Relaxed structures from a DFT study of the solute In on the (0001) surface of Ru (P63/mmc); unreconstructed, on the vicinal (01-19) surface with terraces 10.5 Å wide on average, between A and B steps in turn, one In per 8.1 Å of step

They can include metastable forms, forms that only their symmetry keeps from distorting, and reference structures, such as a clean host or a free molecule. Many lattices were held, and may come from another functional.

A slab (1 In and 138 Ru atoms), relaxed in PBEsol with the first 69 atoms held:
139
Lattice="8.0601 0 0 4.0301 21.3647 0 0 0 24.2" pbc="T T F"
Ru 2.687 12.112 5.488
Ru 5.373 12.112 5.488
Ru 8.06 12.112 5.488
Ru 1.343 1.81 5.565
Ru 4.03 1.81 5.565
Ru 6.717 1.81 5.565
Ru 4.03 14.392 5.949
Ru 6.717 14.392 5.949
Ru 9.403 14.392 5.949
Ru 2.687 4.09 6.026
Ru 5.373 4.09 6.026
Ru 8.06 4.09 6.026
Ru 5.373 16.673 6.41
Ru 8.06 16.673 6.41
Ru 10.747 16.673 6.41
Ru 1.343 6.371 6.487
Ru 4.03 6.371 6.487
Ru 6.717 6.371 6.487
Ru 2.687 8.651 6.949
Ru 5.373 8.651 6.949
Ru 8.06 8.651 6.949
Ru 4.03 18.954 6.872
Ru 6.717 18.954 6.872
Ru 9.403 18.954 6.872
Ru 5.373 21.234 7.333
Ru 8.06 21.234 7.333
Ru 10.747 21.234 7.333
Ru 4.03 10.932 7.41
Ru 6.717 10.932 7.41
Ru 9.403 10.932 7.41
Ru 2.687 2.15 7.794
Ru 5.373 2.15 7.794
Ru 8.06 2.15 7.794
Ru 2.687 13.213 7.871
Ru 5.373 13.213 7.871
Ru 8.06 13.213 7.871
Ru 1.343 4.431 8.255
Ru 4.03 4.431 8.255
Ru 6.717 4.431 8.255
Ru 4.03 15.493 8.332
Ru 6.717 15.493 8.332
Ru 9.403 15.493 8.332
Ru 2.687 6.711 8.717
Ru 5.373 6.711 8.717
Ru 8.06 6.711 8.717
Ru 5.373 17.774 8.793
Ru 8.06 17.774 8.793
Ru 10.747 17.774 8.793
Ru 4.03 8.992 9.178
Ru 6.717 8.992 9.178
Ru 9.403 8.992 9.178
Ru 4.03 20.054 9.255
Ru 6.717 20.054 9.255
Ru 9.403 20.054 9.255
Ru 2.687 11.272 9.639
Ru 5.373 11.272 9.639
Ru 8.06 11.272 9.639
Ru 1.343 0.97 9.716
Ru 4.03 0.97 9.716
Ru 6.717 0.97 9.716
Ru 4.03 13.553 10.1
Ru 6.717 13.553 10.1
Ru 9.403 13.553 10.1
Ru 2.687 3.251 10.177
Ru 5.373 3.251 10.177
Ru 8.06 3.251 10.177
Ru 5.373 15.834 10.562
Ru 8.06 15.834 10.562
Ru 10.747 15.834 10.562
Ru 1.343 5.533 10.636
Ru 4.029 5.531 10.639
Ru 6.717 5.531 10.639
Ru 4.03 18.12 11.015
Ru 6.717 18.12 11.015
Ru 9.403 18.125 11.022
Ru 2.686 7.82 11.093
Ru 5.373 7.822 11.093
Ru 8.061 7.82 11.093
Ru 5.373 20.417 11.484
Ru 8.059 20.403 11.488
Ru 10.748 20.403 11.488
Ru 4.029 10.114 11.557
Ru 6.717 10.114 11.557
Ru 9.403 10.116 11.559
Ru 2.68 1.323 11.956
Ru 5.373 1.323 11.973
Ru 8.067 1.323 11.956
Ru 2.686 12.38 12.035
Ru 5.373 12.379 12.034
Ru 8.061 12.38 12.035
Ru 1.343 3.587 12.432
Ru 4.027 3.591 12.423
Ru 6.72 3.591 12.423
Ru 4.031 14.655 12.512
Ru 6.716 14.655 12.512
Ru 9.403 14.653 12.511
Ru 2.685 5.869 12.879
Ru 5.373 5.864 12.875
Ru 8.061 5.869 12.879
Ru 5.373 16.92 12.945
Ru 8.059 16.927 12.95
Ru 10.748 16.927 12.95
Ru 4.03 8.143 13.321
Ru 6.717 8.143 13.321
Ru 9.403 8.142 13.323
Ru 4.026 19.216 13.407
Ru 6.721 19.216 13.407
Ru 9.403 19.216 13.42
Ru 3.993 0.136 13.829
Ru 6.754 0.136 13.829
Ru 2.687 10.467 13.823
Ru 5.373 10.463 13.821
Ru 8.06 10.467 13.823
Ru 1.343 0.164 13.866
Ru 4.029 12.737 14.203
Ru 6.718 12.737 14.203
Ru 9.403 12.736 14.204
Ru 2.677 2.435 14.272
Ru 8.07 2.435 14.272
Ru 5.373 2.471 14.308
Ru 5.373 14.99 14.648
Ru 8.059 14.99 14.649
Ru 10.748 14.99 14.649
Ru 1.343 4.698 14.725
Ru 4.029 4.695 14.73
Ru 6.717 4.695 14.73
Ru 4.037 17.304 15.101
Ru 6.71 17.304 15.101
Ru 9.403 17.31 15.109
Ru 2.686 7.019 15.166
Ru 5.373 7.013 15.16
Ru 8.061 7.019 15.166
Ru 5.373 19.469 15.509
Ru 8.053 19.451 15.539
Ru 10.754 19.451 15.539
Ru 4.031 9.17 15.583
Ru 6.716 9.17 15.583
Ru 9.403 9.172 15.586
In 5.373 0.483 16.222

A slab (1 In and 138 Ru atoms), relaxed in PBEsol with the first 69 atoms held:
139
Lattice="8.0601 0 0 4.0301 21.3647 0 0 0 24.2" pbc="T T F"
Ru 2.687 12.112 5.488
Ru 5.373 12.112 5.488
Ru 8.06 12.112 5.488
Ru 1.343 1.81 5.565
Ru 4.03 1.81 5.565
Ru 6.717 1.81 5.565
Ru 4.03 14.392 5.949
Ru 6.717 14.392 5.949
Ru 9.403 14.392 5.949
Ru 2.687 4.09 6.026
Ru 5.373 4.09 6.026
Ru 8.06 4.09 6.026
Ru 5.373 16.673 6.41
Ru 8.06 16.673 6.41
Ru 10.747 16.673 6.41
Ru 1.343 6.371 6.487
Ru 4.03 6.371 6.487
Ru 6.717 6.371 6.487
Ru 2.687 8.651 6.949
Ru 5.373 8.651 6.949
Ru 8.06 8.651 6.949
Ru 4.03 18.954 6.872
Ru 6.717 18.954 6.872
Ru 9.403 18.954 6.872
Ru 5.373 21.234 7.333
Ru 8.06 21.234 7.333
Ru 10.747 21.234 7.333
Ru 4.03 10.932 7.41
Ru 6.717 10.932 7.41
Ru 9.403 10.932 7.41
Ru 2.687 2.15 7.794
Ru 5.373 2.15 7.794
Ru 8.06 2.15 7.794
Ru 2.687 13.213 7.871
Ru 5.373 13.213 7.871
Ru 8.06 13.213 7.871
Ru 1.343 4.431 8.255
Ru 4.03 4.431 8.255
Ru 6.717 4.431 8.255
Ru 4.03 15.493 8.332
Ru 6.717 15.493 8.332
Ru 9.403 15.493 8.332
Ru 2.687 6.711 8.717
Ru 5.373 6.711 8.717
Ru 8.06 6.711 8.717
Ru 5.373 17.774 8.793
Ru 8.06 17.774 8.793
Ru 10.747 17.774 8.793
Ru 4.03 8.992 9.178
Ru 6.717 8.992 9.178
Ru 9.403 8.992 9.178
Ru 4.03 20.054 9.255
Ru 6.717 20.054 9.255
Ru 9.403 20.054 9.255
Ru 2.687 11.272 9.639
Ru 5.373 11.272 9.639
Ru 8.06 11.272 9.639
Ru 1.343 0.97 9.716
Ru 4.03 0.97 9.716
Ru 6.717 0.97 9.716
Ru 4.03 13.553 10.1
Ru 6.717 13.553 10.1
Ru 9.403 13.553 10.1
Ru 2.687 3.251 10.177
Ru 5.373 3.251 10.177
Ru 8.06 3.251 10.177
Ru 5.373 15.834 10.562
Ru 8.06 15.834 10.562
Ru 10.747 15.834 10.562
Ru 1.344 5.53 10.64
Ru 4.029 5.53 10.64
Ru 6.717 5.532 10.637
Ru 4.03 18.12 11.009
Ru 6.717 18.119 11.01
Ru 9.404 18.12 11.009
Ru 2.687 7.819 11.094
Ru 5.373 7.823 11.092
Ru 8.06 7.823 11.092
Ru 5.374 20.411 11.496
Ru 8.06 20.411 11.496
Ru 10.747 20.412 11.499
Ru 4.03 10.116 11.558
Ru 6.717 10.116 11.558
Ru 9.404 10.116 11.558
Ru 2.687 1.31 11.962
Ru 5.376 1.306 11.967
Ru 8.057 1.306 11.967
Ru 2.687 12.382 12.035
Ru 5.372 12.379 12.035
Ru 8.061 12.379 12.035
Ru 1.345 3.586 12.415
Ru 4.029 3.586 12.415
Ru 6.717 3.583 12.425
Ru 4.03 14.653 12.513
Ru 6.717 14.653 12.512
Ru 9.404 14.653 12.513
Ru 2.687 5.868 12.865
Ru 5.37 5.866 12.874
Ru 8.064 5.866 12.874
Ru 5.373 16.925 12.942
Ru 8.06 16.925 12.942
Ru 10.747 16.924 12.944
Ru 4.032 8.146 13.321
Ru 6.717 8.144 13.322
Ru 9.402 8.146 13.321
Ru 4.031 19.207 13.395
Ru 6.717 19.212 13.398
Ru 9.402 19.207 13.395
Ru 2.687 10.468 13.825
Ru 5.371 10.466 13.827
Ru 8.062 10.466 13.827
Ru 1.341 0.157 13.88
Ru 4.032 0.157 13.88
Ru 6.717 0.159 13.887
Ru 4.031 12.738 14.204
Ru 6.717 12.739 14.202
Ru 9.402 12.738 14.204
Ru 2.687 2.388 14.27
Ru 5.375 2.426 14.273
Ru 8.059 2.426 14.273
Ru 5.375 14.994 14.648
Ru 8.059 14.994 14.648
Ru 1.315 4.71 14.742
Ru 4.059 4.71 14.742
Ru 6.717 4.686 14.719
Ru 10.747 14.995 14.652
Ru 4.03 17.305 15.098
Ru 6.717 17.306 15.097
Ru 9.403 17.305 15.098
Ru 2.687 7.009 15.164
Ru 5.368 7.017 15.159
Ru 8.065 7.017 15.159
Ru 5.372 19.46 15.499
Ru 8.061 19.46 15.499
Ru 10.747 19.464 15.496
Ru 4.027 9.169 15.586
Ru 6.717 9.175 15.584
Ru 9.406 9.169 15.586
In 2.687 3.488 16.811

A slab (1 In and 138 Ru atoms), relaxed in PBEsol with the first 69 atoms held:
139
Lattice="8.0601 0 0 4.0301 21.3647 0 0 0 24.2" pbc="T T F"
Ru 2.687 12.112 5.488
Ru 5.373 12.112 5.488
Ru 8.06 12.112 5.488
Ru 1.343 1.81 5.565
Ru 4.03 1.81 5.565
Ru 6.717 1.81 5.565
Ru 4.03 14.392 5.949
Ru 6.717 14.392 5.949
Ru 9.403 14.392 5.949
Ru 2.687 4.09 6.026
Ru 5.373 4.09 6.026
Ru 8.06 4.09 6.026
Ru 5.373 16.673 6.41
Ru 8.06 16.673 6.41
Ru 10.747 16.673 6.41
Ru 1.343 6.371 6.487
Ru 4.03 6.371 6.487
Ru 6.717 6.371 6.487
Ru 2.687 8.651 6.949
Ru 5.373 8.651 6.949
Ru 8.06 8.651 6.949
Ru 4.03 18.954 6.872
Ru 6.717 18.954 6.872
Ru 9.403 18.954 6.872
Ru 5.373 21.234 7.333
Ru 8.06 21.234 7.333
Ru 10.747 21.234 7.333
Ru 4.03 10.932 7.41
Ru 6.717 10.932 7.41
Ru 9.403 10.932 7.41
Ru 2.687 2.15 7.794
Ru 5.373 2.15 7.794
Ru 8.06 2.15 7.794
Ru 2.687 13.213 7.871
Ru 5.373 13.213 7.871
Ru 8.06 13.213 7.871
Ru 1.343 4.431 8.255
Ru 4.03 4.431 8.255
Ru 6.717 4.431 8.255
Ru 4.03 15.493 8.332
Ru 6.717 15.493 8.332
Ru 9.403 15.493 8.332
Ru 2.687 6.711 8.717
Ru 5.373 6.711 8.717
Ru 8.06 6.711 8.717
Ru 5.373 17.774 8.793
Ru 8.06 17.774 8.793
Ru 10.747 17.774 8.793
Ru 4.03 8.992 9.178
Ru 6.717 8.992 9.178
Ru 9.403 8.992 9.178
Ru 4.03 20.054 9.255
Ru 6.717 20.054 9.255
Ru 9.403 20.054 9.255
Ru 2.687 11.272 9.639
Ru 5.373 11.272 9.639
Ru 8.06 11.272 9.639
Ru 1.343 0.97 9.716
Ru 4.03 0.97 9.716
Ru 6.717 0.97 9.716
Ru 4.03 13.553 10.1
Ru 6.717 13.553 10.1
Ru 9.403 13.553 10.1
Ru 2.687 3.251 10.177
Ru 5.373 3.251 10.177
Ru 8.06 3.251 10.177
Ru 5.373 15.834 10.562
Ru 8.06 15.834 10.562
Ru 10.747 15.834 10.562
Ru 1.343 5.531 10.637
Ru 4.029 5.53 10.636
Ru 6.718 5.53 10.636
Ru 4.029 18.123 11.01
Ru 6.717 18.123 11.01
Ru 9.403 18.12 11.01
Ru 2.685 7.819 11.093
Ru 5.373 7.821 11.091
Ru 8.062 7.819 11.093
Ru 5.373 20.413 11.494
Ru 8.059 20.416 11.494
Ru 10.748 20.416 11.494
Ru 4.03 10.111 11.558
Ru 6.717 10.111 11.558
Ru 9.403 10.115 11.557
Ru 2.686 1.312 11.966
Ru 5.373 1.31 11.968
Ru 8.061 1.312 11.966
Ru 2.692 12.379 12.031
Ru 8.055 12.379 12.031
Ru 5.373 12.375 12.051
Ru 1.343 3.586 12.425
Ru 4.029 3.586 12.425
Ru 6.718 3.586 12.425
Ru 9.403 14.649 12.523
Ru 4.032 14.652 12.507
Ru 6.715 14.652 12.507
Ru 2.686 5.863 12.876
Ru 5.373 5.863 12.875
Ru 8.06 5.863 12.876
Ru 5.373 16.928 12.939
Ru 8.061 16.933 12.936
Ru 10.746 16.933 12.936
Ru 4.033 8.133 13.318
Ru 6.713 8.133 13.318
Ru 9.403 8.14 13.321
Ru 4.031 19.218 13.398
Ru 6.716 19.218 13.398
Ru 9.403 19.215 13.402
Ru 2.691 10.461 13.819
Ru 5.373 10.46 13.822
Ru 8.055 10.461 13.819
Ru 1.343 0.165 13.884
Ru 4.03 0.159 13.881
Ru 6.716 0.159 13.881
Ru 4.035 12.736 14.206
Ru 6.712 12.736 14.206
Ru 9.403 12.673 14.198
Ru 2.686 2.428 14.272
Ru 5.373 2.431 14.271
Ru 8.061 2.428 14.272
Ru 1.343 4.694 14.726
Ru 4.03 4.69 14.725
Ru 6.717 4.69 14.725
Ru 5.373 14.998 14.65
Ru 8.017 15.027 14.667
Ru 10.79 15.027 14.667
Ru 4.03 17.31 15.095
Ru 6.717 17.31 15.095
Ru 9.403 17.315 15.097
Ru 2.684 7.013 15.163
Ru 5.373 7.006 15.162
Ru 8.062 7.013 15.163
Ru 5.373 19.473 15.502
Ru 8.057 19.468 15.502
Ru 10.75 19.468 15.502
Ru 4.031 9.165 15.58
Ru 6.716 9.165 15.58
Ru 9.403 9.177 15.586
In 9.403 13.803 16.704
